Relaxed structures: I4/mcm W5Si3(100) on Fd-3m TiW(100) [bcc (100)]

2 cells of W5Si3(100) on 5 of TiW(100), with [010] along [01-3]; the film is strained by +4.5% and +1.8% in the plane and −1.9% along its normal. The learned potential PET-MAD placed the film on the substrate, for up to three pairs of terminations. DFT then relaxed up to 6 Å on each side of the interface, with the rest of the substrate held and the rest of the film rigid, and the same atoms of each slab alone.

The strained slab of I4/mcm W5Si3(100) alone (36 Si and 60 W atoms), relaxed in r2SCAN+rVV10:
96
Lattice="4.4839 8.9677 0 -8.9677 4.4839 0 0 0 28" pbc="T T F"
W -2.603 3.249 7.102
W 0.294 3.44 7.103
W -7.087 5.491 7.102
W -4.189 5.682 7.103
Si -0.822 1.204 7.56
Si -5.306 3.446 7.56
Si -1.484 5.485 7.56
Si -5.968 7.727 7.56
W 1.192 5.229 8.708
W -3.291 7.471 8.708
W 0.99 10.427 8.706
W -3.494 12.669 8.706
Si 3.333 6.707 9.059
Si 1.091 7.828 9.059
Si -1.151 8.949 9.059
Si -3.393 10.07 9.059
W 1.092 2.223 9.345
W -1.15 3.345 9.346
W -3.391 4.465 9.345
W -5.633 5.587 9.345
W -1.036 6.378 9.973
W -5.52 8.62 9.973
W 3.217 9.278 9.972
W -1.267 11.52 9.972
Si -3.028 2.391 10.925
Si 0.726 4.298 10.926
Si -7.512 4.633 10.925
Si -3.757 6.54 10.926
W 1.899 6.644 11.391
W -2.584 8.886 11.391
W 0.283 9.012 11.39
W -4.201 11.254 11.39
W -0.387 2.069 11.901
W -4.871 4.311 11.901
W -1.914 4.62 11.902
W -6.398 6.862 11.902
Si -0.779 6.893 12.418
Si 2.962 8.763 12.417
Si -5.263 9.135 12.418
Si -1.522 11.005 12.417
W -3.271 1.904 13.313
W -7.755 4.146 13.313
W 0.965 4.785 13.316
W -3.519 7.027 13.316
Si 1.091 2.222 14.001
Si -1.151 3.343 14.002
Si -3.392 4.464 14.001
Si -5.634 5.585 14.002
W 3.337 6.708 14.005
W 1.093 7.826 14.002
W -1.147 8.95 14.005
W -3.39 10.068 14.002
W -1.029 0.783 14.689
W -5.513 3.025 14.689
W -1.276 5.903 14.688
W -5.76 8.145 14.688
Si 1.465 5.779 15.588
Si -3.019 8.02 15.588
Si 0.72 9.874 15.59
Si -3.764 12.117 15.59
W -2.637 3.179 16.095
W 0.332 3.512 16.096
W -7.121 5.421 16.095
W -4.152 5.754 16.096
W -0.349 7.754 16.654
W 2.53 7.897 16.655
W -4.833 9.996 16.654
W -1.954 10.139 16.655
Si -0.786 1.265 17.065
Si -5.27 3.507 17.065
Si -1.511 5.421 17.063
Si -5.995 7.663 17.063
W 1.214 5.281 18.04
W -3.27 7.523 18.04
W 0.963 10.375 18.038
W -3.521 12.617 18.038
W 1.095 2.228 18.626
W -1.147 3.345 18.628
W -3.389 4.47 18.626
W -5.63 5.587 18.628
Si 3.336 6.705 18.944
Si 1.092 7.828 18.943
Si -1.148 8.947 18.944
Si -3.392 10.07 18.943
W -1.068 6.32 19.334
W -5.552 8.562 19.334
W 3.249 9.337 19.337
W -1.235 11.579 19.337
Si -3.084 2.281 20.364
Si 0.779 4.388 20.366
Si -7.567 4.523 20.364
Si -3.705 6.63 20.366
W -0.334 2.204 20.96
W -4.817 4.445 20.96
W -2 4.477 20.955
W -6.484 6.719 20.955
